Relaxed crystal structures

InAsS (P21/m), relaxed in r2SCAN+rVV10:
{"group": "P2_1/m", "cell": {"a": 4.516, "b": 3.841, "c": 8.579, "beta": 105.96}, "sites": [["In", "2e", 0.4995, 0.25, 0.1756], ["As", "2e", 0.3219, 0.25, 0.4401], ["S", "2e", 0.1748, 0.25, 0.8771]]}
